Relaxed surfaces of CrO2 (Pa-3)

Miller indices refer to the conventional cell with roughly a = 4.7 Å. A slab's termination, or an adsorbate's site, needn't be the most stable one. Unless it was free, the lattice is the bulk crystal's, which may come from another functional.

A (110) slab (12 Cr and 24 O atoms, net moment 24 μB), relaxed in RPBE:
36
Lattice="4.7824 0 0 0 6.7633 0 0 0 24.0804" pbc="T T F"
O 2.474 1.426 6.514
O 1.742 5.766 7.065
O 3.538 3.721 7.845
Cr 2.575 2.046 7.943
O 1.237 3.293 8.097
Cr 2.178 4.873 8.277
O 4.18 1.561 8.705
O 1.748 1.085 9.406
Cr 4.69 3.305 9.491
O 3.289 5.736 9.506
Cr 0.04 0.1 9.655
O 0.941 5.073 9.766
O 3.059 3.359 10.487
O 4.07 0.708 11.202
Cr 2.363 1.714 11.198
O 0.695 2.752 11.176
Cr 2.471 5.069 11.215
O 1.676 6.75 11.814
O 4.067 5.085 12.267
Cr 0.08 0.003 12.865
O 3.086 2.32 12.904
Cr 4.755 3.359 12.882
O 1.678 4.365 12.879
O 0.667 1.714 13.593
O 3.332 -0.001 14.314
Cr 2.431 4.972 14.426
Cr 2.299 1.767 14.589
O 0.898 6.099 14.575
O 4.14 3.987 14.675
O 1.789 3.511 15.376
Cr 4.569 0.199 15.803
O 3.628 1.779 15.983
Cr 0.184 3.027 16.137
O 1.146 1.352 16.236
O 4.133 6.07 17.015
O 0.082 3.647 17.567

A (110) slab with OH added as an adsorbate (24 Cr, 1 H and 49 O atoms, net moment 47 μB), relaxed in RPBE with the first 36 atoms held:
74
Lattice="4.7824 6.7633 0 -4.7824 6.7633 0 0 0 24.0804" pbc="T T F"
O -2.309 8.189 5.264
O 2.474 8.189 5.264
O -3.04 5.766 5.815
O 1.742 5.766 5.815
O -1.245 3.721 6.595
O -1.245 10.484 6.595
Cr -2.207 8.809 6.693
Cr 2.575 8.809 6.693
O 1.237 3.293 6.847
O 1.237 10.056 6.847
Cr -2.605 4.873 7.027
Cr 2.178 4.873 7.027
O -0.603 1.561 7.455
O -0.603 8.324 7.455
Cr -0.092 3.305 8.241
O -3.034 7.849 8.156
O 1.748 7.849 8.156
Cr -0.092 10.069 8.241
O -1.493 5.736 8.256
O 3.289 5.736 8.256
Cr 0.04 0.1 8.405
Cr 0.04 6.863 8.405
O 0.941 5.073 8.516
O 0.941 11.836 8.516
O -1.724 3.359 9.237
O -1.724 10.122 9.237
O 0.695 2.752 9.926
Cr -2.419 8.477 9.948
Cr 2.363 8.477 9.948
O 0.695 9.516 9.926
Cr -2.311 5.069 9.965
Cr 2.471 5.069 9.965
O -0.713 7.471 9.952
O 4.07 7.471 9.952
O -3.106 6.75 10.564
O 1.676 6.75 10.564
O -0.659 11.817 10.92
O -0.693 5.072 10.991
Cr -0.002 0.007 11.527
Cr 0.02 3.377 11.623
O 1.73 4.395 11.616
Cr 0.081 6.74 11.612
O -1.686 9.075 11.649
O 3.102 9.109 11.636
Cr -0.004 10.11 11.648
O -3.12 4.458 11.77
O 0.668 1.649 12.33
O 0.711 8.45 12.349
O 3.295 6.722 12.719
O -1.507 6.725 13.038
Cr 2.513 5.059 13.312
O 0.864 6.07 13.312
Cr 2.402 8.379 13.304
Cr -2.497 8.523 13.315
O -0.67 3.958 13.433
Cr -2.375 4.913 13.354
O -0.577 10.707 13.381
O 1.752 3.49 14.041
O -3.792 5.86 14.11
O 1.876 10.102 14.157
Cr -0.244 6.926 14.529
O -1.134 8.535 14.675
O -1.065 1.576 14.782
Cr 0.175 2.957 14.858
Cr 0.235 9.726 14.856
O 1.136 8.031 14.993
O -3.537 8.187 15.01
O 3.087 5.751 15.085
Cr 0.002 0.06 15.23
O -0.735 6.025 15.718
H 3.007 5.127 15.827
O 0.057 3.606 16.276
O 0.071 10.413 16.258
O -4.597 6.527 16.757

A (110) slab with O2H added as an adsorbate (24 Cr, 1 H and 50 O atoms, net moment 47 μB), relaxed in RPBE with the first 36 atoms held:
75
Lattice="4.7824 6.7633 0 -4.7824 6.7633 0 0 0 24.0804" pbc="T T F"
O -2.309 8.189 5.264
O 2.474 8.189 5.264
O -3.04 5.766 5.815
O 1.742 5.766 5.815
O -1.245 3.721 6.595
O -1.245 10.484 6.595
Cr -2.207 8.809 6.693
Cr 2.575 8.809 6.693
O 1.237 3.293 6.847
O 1.237 10.056 6.847
Cr -2.605 4.873 7.027
Cr 2.178 4.873 7.027
O -0.603 1.561 7.455
O -0.603 8.324 7.455
Cr -0.092 3.305 8.241
O -3.034 7.849 8.156
O 1.748 7.849 8.156
Cr -0.092 10.069 8.241
O -1.493 5.736 8.256
O 3.289 5.736 8.256
Cr 0.04 0.1 8.405
Cr 0.04 6.863 8.405
O 0.941 5.073 8.516
O 0.941 11.836 8.516
O -1.724 3.359 9.237
O -1.724 10.122 9.237
O 0.695 2.752 9.926
Cr -2.419 8.477 9.948
Cr 2.363 8.477 9.948
O 0.695 9.516 9.926
Cr -2.311 5.069 9.965
Cr 2.471 5.069 9.965
O -0.713 7.471 9.952
O 4.07 7.471 9.952
O -3.106 6.75 10.564
O 1.676 6.75 10.564
O -0.659 11.817 10.918
O -0.694 5.073 10.992
Cr -0.004 0.006 11.529
Cr 0.013 3.374 11.622
O 1.727 4.399 11.618
Cr 0.08 6.742 11.613
O -1.687 9.079 11.646
O 3.101 9.106 11.636
Cr -0.001 10.113 11.651
O -3.12 4.457 11.768
O 0.665 1.648 12.332
O 0.712 8.449 12.349
O 3.287 6.716 12.714
O -1.509 6.733 13.031
Cr 2.497 5.054 13.303
O 0.859 6.069 13.326
Cr 2.401 8.375 13.308
Cr -2.499 8.537 13.31
O -0.676 3.953 13.427
Cr -2.373 4.915 13.356
O -0.574 10.708 13.376
O 1.736 3.495 14.029
O -3.802 5.882 14.087
O 1.876 10.105 14.163
Cr -0.263 6.931 14.527
O -1.136 8.548 14.67
O -1.059 1.558 14.793
Cr 0.16 2.96 14.859
Cr 0.238 9.728 14.868
O 1.129 8.03 14.991
O -3.523 8.213 15.024
O 3.219 5.668 15.082
Cr -4.73 6.836 15.252
O -0.804 6.03 15.696
O 2.351 5.628 16.234
O 0.003 3.604 16.273
O 0.093 10.388 16.285
H 2.839 4.992 16.802
O -4.498 6.526 16.772

A (110) slab (24 Cr and 48 O atoms, net moment 48 μB), relaxed in RPBE with the first 36 atoms held:
72
Lattice="4.7824 6.7633 0 -4.7824 6.7633 0 0 0 24.0804" pbc="T T F"
O -2.309 8.189 5.264
O 2.474 8.189 5.264
O -3.04 5.766 5.815
O 1.742 5.766 5.815
O -1.245 3.721 6.595
O -1.245 10.484 6.595
Cr -2.207 8.809 6.693
Cr 2.575 8.809 6.693
O 1.237 3.293 6.847
O 1.237 10.056 6.847
Cr -2.605 4.873 7.027
Cr 2.178 4.873 7.027
O -0.603 1.561 7.455
O -0.603 8.324 7.455
Cr -0.092 3.305 8.241
O -3.034 7.849 8.156
O 1.748 7.849 8.156
Cr -0.092 10.069 8.241
O -1.493 5.736 8.256
O 3.289 5.736 8.256
Cr 0.04 0.1 8.405
Cr 0.04 6.863 8.405
O 0.941 5.073 8.516
O 0.941 11.836 8.516
O -1.724 3.359 9.237
O -1.724 10.122 9.237
O 0.695 2.752 9.926
Cr -2.419 8.477 9.948
Cr 2.363 8.477 9.948
O 0.695 9.516 9.926
Cr -2.311 5.069 9.965
Cr 2.471 5.069 9.965
O -0.713 7.471 9.952
O 4.07 7.471 9.952
O -3.106 6.75 10.564
O 1.676 6.75 10.564
O -0.718 5.087 11.021
O -0.718 11.85 11.02
Cr -0.026 3.358 11.632
O 1.676 4.364 11.628
Cr -4.702 6.768 11.616
Cr 0.081 6.768 11.617
Cr -0.026 10.121 11.632
O 1.677 11.128 11.629
O -1.693 9.083 11.654
O 3.09 9.083 11.654
O 0.671 1.715 12.345
O 0.671 8.479 12.345
O -1.447 6.766 13.07
O 3.336 6.766 13.07
Cr -2.346 4.975 13.171
Cr 2.436 4.975 13.17
O -3.88 6.101 13.325
O 0.902 6.101 13.325
Cr -2.479 8.531 13.341
Cr 2.303 8.532 13.341
O -0.637 3.99 13.426
O -0.637 10.753 13.425
O 1.795 3.515 14.123
O 1.794 10.279 14.123
Cr -0.206 6.967 14.555
Cr 4.576 6.967 14.555
O -1.148 1.783 14.734
O -1.148 8.547 14.734
Cr 0.19 3.032 14.886
Cr 0.19 9.795 14.886
O -3.628 8.12 14.988
O 1.154 8.12 14.987
O -0.64 6.075 15.768
O 4.142 6.075 15.767
O 0.088 3.652 16.315
O 0.087 10.415 16.315
